Relaxed point defects in Bi2Te6Sr9 (P21/c)

Each is one defect in a periodic cell, named by the atoms that it adds and removes. Nearby atoms may have rearranged, and its site needn't be the most stable one. Unless it was free, the lattice is the bulk crystal's, which may come from another functional.

One Sr vacancy (Bi16Sr71Te48, charge -1, atomic moments summing to 0.6 μB), relaxed in r2SCAN+rVV10:
135
Lattice="5.4863 0 9.049 10.924 0 -9.0421 0 35.3533 0" pbc="T T T"
Te 9.557 21.619 -6.974
Te 9.519 31.37 -7.016
Sr 9.561 6.885 -6.93
Sr 9.61 10.786 -6.917
Te 10.913 3.974 -6.602
Sr 10.897 24.531 -6.602
Sr 10.898 28.487 -6.575
Te 10.972 13.675 -6.538
Sr 12.301 1.029 -6.162
Sr 12.33 16.647 -6.157
Bi 6.766 6.1 -5.354
Sr 6.832 22.696 -5.386
Te 6.795 11.669 -5.35
Sr 6.807 30.353 -5.308
Sr 8.149 3.07 -4.945
Sr 8.194 14.657 -4.934
Bi 8.642 26.474 -4.799
Te 9.562 0.012 -4.525
Te 9.577 17.656 -4.518
Bi 10.499 8.851 -4.291
Sr 10.958 20.629 -4.097
Sr 10.972 32.334 -4.103
Sr 12.297 5.225 -3.813
Sr 12.338 12.42 -3.726
Te 12.326 23.68 -3.689
Bi 12.334 29.22 -3.695
Te 5.432 2.039 -3.292
Te 13.626 2.082 -3.301
Te 5.463 15.635 -3.297
Te 13.656 15.599 -3.29
Sr 5.747 26.476 -3.203
Sr 13.959 26.471 -3.199
Sr 6.834 18.616 -2.873
Sr 6.819 34.416 -2.883
Sr 8.223 6.898 -2.499
Sr 8.243 10.775 -2.458
Te 8.167 21.66 -2.491
Te 8.193 31.41 -2.454
Te 9.61 4.024 -2.05
Te 9.623 13.662 -2.08
Sr 9.54 24.543 -2.05
Sr 9.536 28.499 -2.08
Sr 2.722 1.032 -1.656
Sr 10.945 1.033 -1.656
Sr 2.752 16.648 -1.632
Sr 10.964 16.637 -1.643
Sr 12.022 8.786 -1.398
Sr 3.806 8.792 -1.204
Te 4.128 19.666 -1.229
Te 12.331 19.66 -1.229
Te 4.108 33.368 -1.223
Te 12.318 33.366 -1.224
Sr 5.466 30.339 -0.866
Sr 13.675 30.337 -0.864
Te 5.449 6.019 -0.838
Te 13.644 6.03 -0.826
Bi 5.465 11.523 -0.826
Bi 13.697 11.479 -0.789
Sr 5.455 22.681 -0.783
Sr 13.659 22.675 -0.781
Sr 6.819 3.024 -0.43
Sr 15.007 3.029 -0.429
Sr 6.819 14.574 -0.417
Sr 15.02 14.578 -0.411
Bi 7.284 26.554 -0.277
Bi 15.491 26.556 -0.273
Te 8.204 0.023 -0.004
Te 16.4 0.026 0.002
Te 8.224 17.65 0.001
Te 0.014 17.654 0.005
Bi 9.161 8.788 0.295
Bi 0.902 8.821 0.416
Sr 1.413 20.691 0.42
Sr 9.619 20.689 0.422
Sr 1.381 32.405 0.417
Sr 9.59 32.403 0.421
Sr 10.91 5.101 0.845
Sr 10.96 12.564 0.776
Bi 2.771 23.808 0.828
Bi 10.976 23.807 0.829
Te 2.757 29.353 0.829
Te 10.964 29.352 0.833
Sr 2.712 5.131 0.891
Sr 2.746 12.5 0.852
Te 4.076 2.046 1.205
Te 12.281 2.036 1.218
Te 4.097 15.62 1.227
Te 12.301 15.622 1.235
Sr 4.391 26.56 1.321
Sr 12.598 26.559 1.323
Sr 5.474 18.597 1.643
Sr 13.679 18.607 1.644
Sr 5.46 34.425 1.645
Sr 13.666 34.414 1.645
Te 6.8 31.375 2.028
Sr 6.843 6.884 2.095
Sr 6.833 10.764 2.086
Te 6.838 21.614 2.07
Te 8.202 3.983 2.448
Sr 8.178 24.528 2.444
Te 8.271 13.637 2.492
Sr 8.179 28.49 2.471
Sr 9.573 1.025 2.884
Sr 9.594 16.642 2.881
Sr 10.686 8.869 3.221
Te 2.766 19.667 3.304
Te 10.968 19.664 3.305
Te 2.755 33.368 3.286
Te 10.96 33.367 3.291
Bi 4.01 6.354 3.643
Te 4.122 11.623 3.684
Sr 4.116 22.694 3.66
Sr 4.09 30.354 3.737
Sr 5.376 3.184 4.075
Sr 5.456 14.609 4.101
Bi 5.927 26.475 4.246
Te 6.826 0.052 4.514
Te 6.857 17.641 4.527
Bi 7.839 8.857 4.878
Sr 8.233 20.621 4.948
Sr 8.242 32.354 4.941
Sr 9.559 5.09 5.313
Sr 9.572 12.57 5.406
Te 9.606 23.678 5.357
Bi 9.61 29.23 5.351
Sr 4.112 18.591 6.17
Sr 4.095 34.446 6.153
Sr 5.464 6.895 6.522
Sr 5.503 10.821 6.502
Te 5.444 21.652 6.555
Te 5.469 31.423 6.588
Te 6.867 4.032 7.017
Te 6.88 13.683 7.014
Sr 6.82 24.539 6.996
Sr 6.814 28.507 6.964

One interstitial Te atom (Bi16Sr72Te49, charge -2), relaxed in r2SCAN+rVV10:
137
Lattice="5.4863 0 9.049 10.924 0 -9.0421 0 35.3533 0" pbc="T T T"
Sr 9.581 6.87 -6.962
Sr 9.53 10.799 -7.032
Te 9.545 21.65 -6.984
Te 9.552 31.316 -7.008
Te 10.977 3.969 -6.595
Te 10.924 13.688 -6.586
Sr 10.91 24.533 -6.6
Sr 10.935 28.458 -6.569
Sr 12.344 1.012 -6.157
Sr 12.274 16.663 -6.185
Bi 6.781 6.127 -5.354
Te 6.746 11.674 -5.411
Sr 6.83 22.716 -5.394
Sr 6.849 30.289 -5.3
Sr 8.179 3.066 -4.953
Sr 8.123 14.668 -4.967
Bi 8.664 26.472 -4.797
Te 9.533 17.697 -4.54
Te 9.595 35.315 -4.522
Bi 10.358 8.908 -4.219
Sr 10.932 20.645 -4.109
Sr 11 32.302 -4.097
Sr 12.3 4.925 -3.666
Sr 12.229 12.679 -3.66
Te 12.328 23.693 -3.693
Bi 12.361 29.184 -3.691
Te 5.399 15.736 -3.359
Te 5.481 1.923 -3.304
Te 13.61 15.738 -3.295
Te 13.662 1.901 -3.241
Sr 5.784 26.451 -3.194
Sr 13.989 26.454 -3.196
Sr 6.796 18.651 -2.901
Sr 6.86 34.35 -2.88
Sr 8.24 6.849 -2.462
Sr 8.191 10.847 -2.467
Te 8.151 21.697 -2.503
Te 8.226 31.343 -2.451
Te 9.528 13.778 -2.09
Sr 9.551 24.546 -2.053
Sr 9.578 28.463 -2.07
Te 9.601 3.924 -2.012
Sr 10.963 0.948 -1.628
Sr 2.78 0.998 -1.607
Sr 2.711 16.655 -1.64
Sr 10.908 16.705 -1.647
Sr 3.882 8.835 -1.52
Sr 12.035 8.795 -1.334
Te 4.099 19.704 -1.237
Te 12.305 19.725 -1.234
Te 4.148 33.296 -1.208
Te 12.348 33.273 -1.204
Te 5.527 5.831 -0.986
Bi 5.448 11.756 -1.037
Sr 5.506 30.29 -0.852
Sr 13.711 30.274 -0.852
Te 13.612 5.968 -0.788
Bi 13.563 11.604 -0.845
Sr 5.45 22.688 -0.783
Sr 13.658 22.706 -0.781
Sr 6.742 14.669 -0.461
Sr 6.827 2.944 -0.408
Sr 15.064 3.006 -0.413
Sr 14.964 14.616 -0.431
Bi 7.304 26.547 -0.273
Bi 15.507 26.545 -0.272
Te 8.174 17.745 -0.021
Te 16.381 17.709 -0.003
Te 0.03 35.321 0.013
Te 8.233 35.279 0.008
Bi 0.774 8.837 0.262
Bi 9.15 8.802 0.252
Sr 1.394 20.709 0.412
Sr 9.596 20.727 0.412
Sr 9.616 32.341 0.431
Sr 1.415 32.365 0.427
Sr 2.762 12.379 0.784
Sr 10.867 12.612 0.755
Bi 2.773 23.824 0.824
Bi 10.976 23.831 0.826
Te 2.787 29.308 0.836
Te 10.991 29.301 0.84
Sr 10.913 5.052 0.876
Sr 2.859 5.376 0.931
Te 12.317 1.974 1.224
Te 4.032 15.654 1.228
Te 12.245 15.691 1.219
Te 4.113 2.015 1.255
Sr 4.426 26.544 1.327
Sr 12.631 26.543 1.331
Te 4.57 8.738 1.393
Sr 5.428 18.614 1.636
Sr 13.643 18.638 1.635
Sr 5.484 34.396 1.664
Sr 13.701 34.37 1.654
Sr 6.762 10.814 1.953
Te 6.827 31.321 2.046
Sr 6.847 6.821 2.121
Te 6.821 21.64 2.067
Te 8.181 13.751 2.434
Sr 8.185 24.528 2.445
Te 8.229 3.868 2.465
Sr 8.211 28.459 2.483
Sr 9.613 0.947 2.889
Sr 9.539 16.7 2.851
Sr 10.605 8.87 3.188
Te 2.731 19.712 3.293
Te 10.94 19.729 3.286
Te 2.785 33.303 3.297
Te 11 33.278 3.294
Sr 2.37 8.846 3.424
Sr 4.111 22.708 3.654
Sr 4.123 30.309 3.746
Te 3.998 11.801 3.813
Bi 4.048 5.917 3.97
Sr 5.42 14.686 4.11
Sr 5.469 3.02 4.172
Bi 5.945 26.466 4.249
Te 6.815 17.711 4.524
Te 6.885 35.286 4.557
Bi 7.701 8.94 4.743
Sr 8.218 20.645 4.943
Sr 8.285 32.293 4.959
Sr 9.607 4.964 5.29
Sr 9.486 12.642 5.289
Te 9.609 23.691 5.356
Bi 9.645 29.181 5.36
Sr 4.086 18.657 6.164
Sr 4.141 34.347 6.183
Sr 5.452 10.811 6.608
Te 5.436 21.698 6.551
Te 5.506 31.341 6.604
Sr 5.537 6.856 6.659
Te 6.82 13.722 7.002
Sr 6.835 24.546 6.995
Sr 6.859 28.462 6.976
Te 6.958 3.98 7.103

One interstitial Te atom (Bi16Sr72Te49, charge -1, atomic moments summing to 0.6 μB), relaxed in r2SCAN+rVV10:
137
Lattice="5.4863 0 9.049 10.924 0 -9.0421 0 35.3533 0" pbc="T T T"
Sr 9.554 6.862 -7.003
Sr 9.489 10.814 -7.024
Te 9.542 21.641 -6.979
Te 9.555 31.326 -7.009
Te 10.976 3.976 -6.633
Te 10.913 13.686 -6.559
Sr 10.903 24.535 -6.601
Sr 10.936 28.461 -6.565
Sr 12.331 0.997 -6.179
Sr 12.271 16.69 -6.171
Bi 6.787 6.097 -5.382
Te 6.75 11.682 -5.355
Sr 6.823 22.709 -5.39
Sr 6.855 30.272 -5.297
Sr 8.18 3.042 -4.968
Sr 8.125 14.685 -4.943
Bi 8.66 26.479 -4.796
Te 9.532 17.685 -4.526
Te 9.599 35.329 -4.532
Bi 10.292 8.866 -4.219
Sr 10.931 20.652 -4.102
Sr 11.003 32.295 -4.101
Sr 12.268 5.007 -3.742
Te 12.322 23.695 -3.689
Bi 12.364 29.198 -3.689
Sr 12.236 12.731 -3.633
Te 5.479 1.929 -3.323
Te 13.671 1.992 -3.305
Te 5.405 15.685 -3.309
Te 13.616 15.736 -3.284
Sr 5.777 26.462 -3.192
Sr 13.986 26.461 -3.196
Sr 6.795 18.642 -2.881
Sr 6.862 34.339 -2.888
Sr 8.208 6.84 -2.468
Te 8.147 21.679 -2.494
Te 8.23 31.351 -2.452
Sr 8.172 10.829 -2.417
Te 9.513 13.749 -2.06
Sr 9.54 24.542 -2.05
Sr 9.58 28.463 -2.07
Te 9.618 3.948 -2.046
Sr 10.975 0.956 -1.654
Sr 2.772 0.988 -1.642
Sr 2.709 16.681 -1.639
Sr 10.905 16.703 -1.63
Sr 3.818 8.78 -1.354
Sr 12.031 8.807 -1.363
Te 4.098 19.7 -1.233
Te 12.302 19.709 -1.229
Te 4.144 33.318 -1.217
Te 12.353 33.3 -1.219
Te 5.52 5.818 -0.977
Te 13.631 5.985 -0.869
Bi 5.407 11.628 -0.896
Sr 5.505 30.292 -0.855
Sr 13.715 30.278 -0.853
Bi 13.567 11.599 -0.844
Sr 5.446 22.699 -0.783
Sr 13.651 22.704 -0.779
Sr 6.842 2.919 -0.447
Sr 15.052 2.993 -0.441
Sr 6.743 14.625 -0.414
Sr 14.96 14.633 -0.418
Bi 7.301 26.556 -0.272
Bi 15.506 26.559 -0.271
Te 8.171 17.696 -0.001
Te 16.382 17.699 0.004
Te 0.028 35.341 -0.01
Te 8.245 35.288 -0.009
Bi 0.752 8.849 0.253
Bi 9.191 8.823 0.268
Sr 1.394 20.723 0.416
Sr 9.592 20.716 0.421
Sr 9.625 32.335 0.423
Sr 1.414 32.367 0.424
Sr 10.962 5.014 0.841
Sr 2.727 12.568 0.792
Sr 10.873 12.606 0.785
Bi 2.77 23.827 0.826
Bi 10.971 23.819 0.828
Te 2.787 29.325 0.838
Te 10.994 29.305 0.839
Sr 2.83 5.233 0.861
Te 4.103 2.032 1.224
Te 12.33 1.972 1.204
Te 4.039 15.669 1.235
Te 12.243 15.667 1.235
Sr 12.627 26.538 1.33
Sr 4.42 26.55 1.328
Te 4.625 8.491 1.604
Sr 5.437 18.64 1.642
Sr 13.64 18.64 1.642
Sr 5.487 34.387 1.646
Sr 13.708 34.355 1.645
Sr 7.105 6.776 2.045
Te 6.829 31.34 2.039
Sr 6.761 10.754 2.054
Te 6.823 21.643 2.069
Te 8.266 3.821 2.435
Sr 8.184 24.539 2.445
Te 8.184 13.692 2.493
Sr 8.208 28.469 2.483
Sr 9.632 0.907 2.875
Sr 9.543 16.68 2.879
Sr 10.661 8.868 3.22
Sr 2.206 8.988 3.333
Te 2.734 19.709 3.297
Te 10.938 19.7 3.299
Te 2.786 33.328 3.29
Te 11.011 33.275 3.289
Sr 4.107 22.719 3.656
Sr 4.125 30.313 3.746
Bi 4.072 6.094 3.833
Te 3.974 11.795 3.784
Sr 5.48 3.037 4.101
Sr 5.418 14.7 4.117
Bi 5.943 26.484 4.25
Te 6.816 17.7 4.53
Te 6.874 35.327 4.53
Bi 7.772 8.871 4.802
Sr 8.218 20.657 4.945
Sr 8.282 32.299 4.951
Sr 9.617 4.965 5.273
Sr 9.507 12.611 5.368
Te 9.608 23.697 5.355
Bi 9.638 29.199 5.361
Sr 4.088 18.674 6.17
Sr 4.132 34.373 6.162
Sr 5.555 6.892 6.641
Sr 5.448 10.819 6.59
Te 5.436 21.701 6.555
Te 5.505 31.374 6.598
Te 6.922 3.994 7.032
Te 6.813 13.723 6.997
Sr 6.833 24.559 6.996
Sr 6.851 28.48 6.976

One interstitial Bi atom (Bi17Sr72Te48, charge +1), loosely relaxed in r2SCAN+rVV10:
137
Lattice="5.4863 0 9.049 10.924 0 -9.0421 0 35.3533 0" pbc="T T T"
Sr 9.74 6.738 -7.131
Sr 9.601 10.857 -7.126
Te 9.575 21.675 -6.969
Te 9.554 31.327 -7.001
Te 10.965 3.861 -6.589
Sr 10.927 24.565 -6.59
Sr 10.934 28.459 -6.56
Te 10.954 13.712 -6.549
Sr 12.346 0.892 -6.153
Sr 12.307 16.764 -6.169
Te 6.755 11.841 -5.367
Sr 6.858 22.768 -5.377
Bi 6.829 5.947 -5.342
Sr 6.851 30.281 -5.292
Bi 8.089 8.704 -4.987
Sr 8.252 2.894 -4.917
Sr 8.186 14.782 -4.938
Bi 8.662 26.486 -4.792
Te 9.578 17.722 -4.518
Te 9.609 35.284 -4.505
Bi 10.922 8.521 -4.121
Sr 10.966 20.706 -4.094
Sr 11.01 32.247 -4.09
Sr 12.305 4.999 -3.753
Sr 12.311 12.743 -3.67
Te 12.345 23.711 -3.681
Bi 12.362 29.193 -3.681
Te 5.477 2.012 -3.291
Te 13.666 1.986 -3.286
Te 5.454 15.72 -3.285
Te 13.661 15.716 -3.302
Sr 5.782 26.481 -3.194
Sr 13.994 26.468 -3.188
Sr 6.839 18.714 -2.869
Sr 6.847 34.329 -2.868
Te 8.18 21.708 -2.481
Te 8.226 31.372 -2.442
Sr 8.226 6.755 -2.271
Sr 8.16 10.853 -2.346
Te 9.568 13.736 -2.08
Sr 9.572 28.472 -2.065
Te 9.63 3.908 -2.025
Sr 9.567 24.573 -2.042
Sr 2.759 0.93 -1.644
Sr 10.985 0.896 -1.627
Sr 2.742 16.764 -1.639
Sr 10.947 16.758 -1.638
Sr 3.806 8.809 -1.384
Te 4.136 19.732 -1.229
Te 12.34 19.727 -1.228
Te 4.142 33.318 -1.214
Te 12.358 33.293 -1.207
Sr 12.084 8.798 -1.034
Bi 13.612 11.614 -0.87
Sr 5.51 30.265 -0.852
Te 5.408 6.002 -0.814
Te 13.649 5.957 -0.843
Bi 5.382 11.56 -0.795
Sr 5.481 22.756 -0.773
Sr 13.683 22.75 -0.77
Sr 13.725 30.248 -0.846
Sr 6.836 2.93 -0.4
Sr 15.036 2.903 -0.419
Sr 6.798 14.688 -0.411
Sr 15.004 14.711 -0.419
Bi 7.304 26.562 -0.271
Bi 15.51 26.567 -0.266
Te 0.008 17.716 -0.002
Te 8.215 17.701 0.007
Te 0.029 35.317 0.004
Te 8.232 35.334 0.015
Bi 0.906 8.811 0.216
Bi 9.085 8.796 0.296
Sr 1.424 20.768 0.421
Sr 9.629 20.76 0.427
Sr 1.414 32.326 0.428
Sr 9.618 32.332 0.435
Sr 10.957 4.945 0.81
Sr 2.736 12.752 0.784
Sr 10.959 12.772 0.778
Bi 2.786 23.836 0.832
Bi 10.991 23.831 0.835
Te 2.789 29.322 0.841
Te 10.994 29.325 0.845
Sr 2.746 4.946 0.864
Te 4.122 1.97 1.224
Te 4.091 15.716 1.235
Te 12.302 15.731 1.234
Te 12.319 1.983 1.255
Sr 4.427 26.557 1.331
Sr 12.63 26.555 1.334
Sr 5.479 18.712 1.643
Sr 13.684 18.719 1.648
Sr 5.496 34.319 1.654
Sr 13.701 34.313 1.657
Te 6.834 31.333 2.043
Sr 6.845 6.841 2.092
Sr 6.839 10.857 2.066
Te 6.857 21.671 2.077
Te 8.269 3.975 2.474
Te 8.247 13.706 2.501
Sr 8.209 24.563 2.453
Sr 8.216 28.464 2.482
Sr 9.604 0.933 2.897
Sr 9.594 16.757 2.887
Sr 2.638 8.894 2.993
Sr 10.487 8.932 3.225
Te 2.771 19.731 3.301
Te 10.977 19.728 3.311
Te 2.799 33.291 3.298
Te 10.993 33.322 3.304
Bi 4.064 6.093 3.681
Te 4.066 11.719 3.686
Sr 4.14 22.766 3.665
Sr 4.14 30.262 3.756
Sr 5.452 2.999 4.107
Sr 5.465 14.761 4.102
Bi 5.948 26.49 4.252
Te 6.857 17.714 4.525
Te 6.869 35.343 4.53
Bi 7.671 8.867 4.795
Sr 8.248 20.705 4.952
Sr 8.279 32.276 4.952
Sr 9.552 4.968 5.374
Sr 9.571 12.745 5.415
Te 9.626 23.717 5.366
Bi 9.639 29.212 5.359
Sr 4.119 18.717 6.169
Sr 4.131 34.329 6.168
Sr 5.48 6.855 6.548
Sr 5.482 10.857 6.581
Te 5.461 21.712 6.561
Te 5.508 31.372 6.601
Te 6.872 3.978 7.028
Te 6.839 13.752 6.98
Sr 6.848 24.576 7.004
Sr 6.858 28.475 6.979

One interstitial Bi atom (Bi17Sr72Te48, charge +3), loosely relaxed in r2SCAN+rVV10:
137
Lattice="5.4863 0 9.049 10.924 0 -9.0421 0 35.3533 0" pbc="T T T"
Sr 9.374 6.849 -7.011
Te 9.592 21.64 -6.97
Te 9.549 31.345 -7.006
Sr 9.427 10.927 -6.861
Te 10.869 4.01 -6.598
Sr 10.938 24.531 -6.555
Sr 10.958 28.48 -6.59
Te 10.967 13.693 -6.541
Sr 12.267 0.962 -6.16
Sr 12.323 16.721 -6.179
Sr 12.792 8.862 -5.799
Sr 6.871 22.698 -5.38
Bi 6.697 6.077 -5.288
Te 6.734 11.745 -5.302
Sr 6.868 30.282 -5.284
Sr 8.115 3.004 -4.918
Sr 8.193 14.751 -4.923
Bi 8.71 26.528 -4.786
Te 9.556 0.004 -4.51
Te 9.6 17.684 -4.519
Bi 10.119 8.822 -4.211
Sr 10.991 20.665 -4.094
Sr 10.978 32.299 -4.096
Sr 12.158 4.998 -3.739
Sr 12.308 12.664 -3.699
Te 12.39 23.688 -3.677
Bi 12.359 29.182 -3.675
Te 13.633 2.083 -3.32
Te 13.693 15.609 -3.327
Te 5.467 15.682 -3.297
Te 5.425 2.021 -3.226
Sr 5.819 26.453 -3.191
Sr 14.031 26.459 -3.184
Sr 6.858 18.684 -2.879
Sr 6.832 34.358 -2.858
Te 8.207 21.688 -2.489
Sr 8.096 6.871 -2.384
Sr 8.167 10.846 -2.393
Te 8.214 31.387 -2.433
Te 9.625 13.681 -2.06
Sr 9.61 24.55 -2.068
Te 9.528 4.014 -1.997
Sr 9.57 28.493 -2.03
Sr 2.753 16.736 -1.662
Sr 2.713 0.96 -1.633
Sr 10.924 0.971 -1.636
Sr 10.977 16.712 -1.645
Sr 3.589 8.902 -1.481
Sr 11.996 8.759 -1.44
Te 4.149 19.704 -1.237
Te 12.364 19.687 -1.229
Te 4.116 33.348 -1.214
Te 12.323 33.354 -1.218
Te 13.599 5.988 -0.909
Bi 13.738 11.445 -0.857
Bi 5.369 11.505 -0.833
Sr 5.51 22.726 -0.774
Sr 13.721 22.714 -0.771
Sr 5.492 30.332 -0.849
Sr 13.695 30.339 -0.849
Te 5.328 6.207 -0.648
Sr 6.804 2.948 -0.364
Sr 14.986 2.955 -0.42
Sr 6.812 14.658 -0.43
Sr 15.045 14.673 -0.425
Bi 7.351 26.502 -0.26
Bi 15.565 26.496 -0.256
Te 8.204 0 0.026
Te 16.395 0.011 0.006
Te 0.027 17.677 -0.013
Te 8.234 17.665 -0.014
Bi 0.597 9.077 0.168
Bi 9.262 8.804 0.286
Sr 1.436 20.731 0.413
Sr 9.642 20.722 0.413
Sr 1.395 32.371 0.431
Sr 9.609 32.362 0.44
Sr 2.65 12.65 0.704
Sr 10.981 12.656 0.792
Bi 2.801 23.846 0.841
Bi 11.012 23.837 0.839
Te 2.806 29.349 0.845
Sr 2.663 4.949 0.869
Sr 10.938 4.988 0.87
Te 11.017 29.34 0.854
Te 4.066 2.032 1.247
Te 12.286 1.996 1.233
Te 4.076 15.619 1.2
Te 12.33 15.637 1.22
Sr 4.459 26.574 1.329
Sr 12.67 26.566 1.326
Bi 4.595 8.568 1.624
Sr 5.487 18.651 1.619
Sr 13.705 18.662 1.641
Sr 5.468 34.35 1.659
Sr 13.675 34.348 1.661
Sr 7.072 10.806 1.935
Te 6.829 31.348 2.042
Te 6.867 21.631 2.067
Sr 7.262 6.804 2.151
Te 8.243 3.847 2.506
Te 8.274 13.707 2.465
Sr 8.219 24.524 2.48
Sr 8.236 28.48 2.458
Sr 9.613 0.895 2.918
Sr 9.62 16.728 2.862
Sr 10.731 8.904 3.26
Te 2.787 19.682 3.291
Te 10.995 19.691 3.294
Te 2.76 33.348 3.3
Te 10.991 33.298 3.32
Te 4.017 11.343 3.456
Bi 4.002 6.294 3.668
Sr 4.152 22.693 3.664
Sr 4.13 30.32 3.753
Sr 5.482 14.71 4.023
Sr 5.462 2.995 4.102
Bi 5.995 26.516 4.261
Te 6.839 0.001 4.539
Te 6.861 17.659 4.496
Bi 7.721 8.892 4.704
Sr 8.264 20.656 4.939
Sr 8.262 32.289 4.955
Sr 9.557 4.976 5.371
Sr 9.557 12.724 5.38
Te 9.664 23.68 5.364
Bi 9.637 29.178 5.374
Sr 4.137 18.66 6.157
Sr 4.096 34.378 6.164
Sr 5.506 10.894 6.351
Te 5.488 21.672 6.549
Sr 5.451 6.927 6.579
Te 5.485 31.401 6.605
Te 6.829 13.74 6.905
Te 6.827 4.051 7.013
Sr 6.889 24.541 6.975
Sr 6.841 28.499 7.01

One interstitial Bi atom (Bi17Sr72Te48, charge -1), loosely relaxed in r2SCAN+rVV10:
137
Lattice="5.4863 0 9.049 10.924 0 -9.0421 0 35.3533 0" pbc="T T T"
Sr 9.508 6.882 -6.995
Sr 9.595 10.777 -6.982
Te 9.428 31.476 -7.026
Te 9.723 21.458 -6.88
Sr 10.825 28.494 -6.68
Te 10.855 4.006 -6.622
Te 11.014 13.624 -6.526
Sr 12.217 1.023 -6.197
Sr 11.092 24.266 -6.195
Sr 12.396 16.646 -6.126
Bi 6.729 6.166 -5.371
Sr 6.723 30.422 -5.367
Te 6.822 11.629 -5.339
Sr 7.058 22.686 -5.35
Sr 8.074 3.081 -4.973
Sr 8.244 14.643 -4.907
Bi 8.726 26.277 -4.764
Te 9.473 0.082 -4.553
Te 9.676 17.588 -4.464
Bi 10.458 8.85 -4.248
Sr 10.874 32.368 -4.156
Sr 11.119 20.558 -3.998
Sr 12.231 5.076 -3.771
Bi 12.205 29.34 -3.793
Sr 12.322 12.586 -3.637
Te 12.545 23.551 -3.448
Sr 13.848 26.565 -3.378
Te 5.363 2.064 -3.325
Te 13.567 2.073 -3.321
Te 5.527 15.605 -3.272
Te 13.72 15.58 -3.264
Sr 5.816 26.449 -3.176
Sr 6.752 34.407 -2.916
Sr 6.95 18.604 -2.832
Sr 8.145 6.904 -2.495
Te 8.116 31.417 -2.493
Sr 8.238 10.8 -2.43
Te 8.342 21.587 -2.434
Te 9.521 4.06 -2.056
Sr 9.505 28.494 -2.116
Te 9.625 13.672 -2.036
Sr 9.657 24.51 -1.94
Sr 2.661 0.998 -1.684
Sr 10.844 1.061 -1.681
Sr 2.828 16.646 -1.614
Sr 11.042 16.653 -1.584
Sr 3.765 8.802 -1.332
Sr 11.97 8.788 -1.327
Te 4.049 33.392 -1.265
Te 12.192 33.5 -1.264
Te 4.259 19.597 -1.208
Te 12.484 19.618 -1.145
Te 5.377 6.037 -0.857
Te 13.586 6.03 -0.854
Sr 5.4 30.356 -0.901
Sr 13.524 30.541 -0.917
Bi 5.452 11.503 -0.812
Bi 13.655 11.484 -0.809
Sr 5.642 22.655 -0.75
Sr 13.922 22.683 -0.624
Sr 6.735 3.008 -0.452
Bi 14.727 27.611 -0.503
Sr 14.946 3.004 -0.45
Sr 6.859 14.594 -0.391
Sr 15.058 14.566 -0.387
Bi 7.279 26.458 -0.239
Te 8.118 0.051 -0.032
Te 16.332 0.056 -0.033
Te 0.096 17.559 0.036
Te 8.308 17.608 0.045
Bi 0.667 25.886 0.221
Bi 0.892 8.763 0.268
Bi 9.098 8.778 0.276
Sr 1.291 32.391 0.379
Sr 9.495 32.403 0.385
Sr 1.542 20.597 0.459
Sr 9.766 20.667 0.484
Sr 2.648 5.082 0.831
Sr 10.851 5.097 0.839
Sr 2.783 12.623 0.797
Sr 10.986 12.606 0.805
Te 10.804 29.408 0.828
Te 2.77 29.495 0.815
Bi 2.977 23.511 0.878
Bi 11.133 23.719 0.89
Te 4.006 2.059 1.184
Te 12.205 2.084 1.194
Sr 4.19 26.521 1.237
Te 4.161 15.61 1.26
Te 12.363 15.586 1.277
Sr 12.436 26.619 1.492
Sr 5.388 34.4 1.612
Sr 13.589 34.434 1.615
Sr 5.571 18.616 1.678
Sr 13.789 18.558 1.702
Te 6.733 31.389 2.012
Sr 6.792 6.879 2.053
Sr 6.874 10.782 2.065
Te 6.996 21.548 2.121
Te 8.138 4 2.424
Sr 8.281 24.495 2.434
Te 8.295 13.63 2.516
Sr 8.046 28.466 2.476
Sr 9.5 1.015 2.85
Sr 9.675 16.652 2.914
Sr 2.41 8.88 3.187
Sr 10.609 8.891 3.199
Te 2.672 33.441 3.248
Te 10.874 33.411 3.259
Te 2.887 19.6 3.363
Te 11.112 19.605 3.35
Bi 4.015 6.15 3.67
Te 4.099 11.627 3.701
Sr 4.299 22.705 3.74
Sr 3.982 30.443 3.715
Sr 5.363 3.056 4.07
Sr 5.516 14.645 4.124
Bi 5.883 26.276 4.206
Te 6.776 0.041 4.485
Te 6.943 17.588 4.552
Bi 7.735 8.843 4.797
Sr 8.188 32.297 4.917
Sr 8.385 20.559 4.968
Sr 9.51 5.073 5.276
Te 9.862 23.562 5.308
Bi 9.586 29.156 5.32
Sr 9.613 12.606 5.408
Sr 4.032 34.413 6.126
Sr 4.213 18.563 6.209
Sr 5.436 6.881 6.548
Te 5.432 31.468 6.529
Sr 5.515 10.781 6.609
Te 5.591 21.5 6.596
Sr 7.131 24.296 6.752
Te 6.815 4.025 6.983
Te 6.899 13.66 6.995
Sr 6.72 28.445 6.989
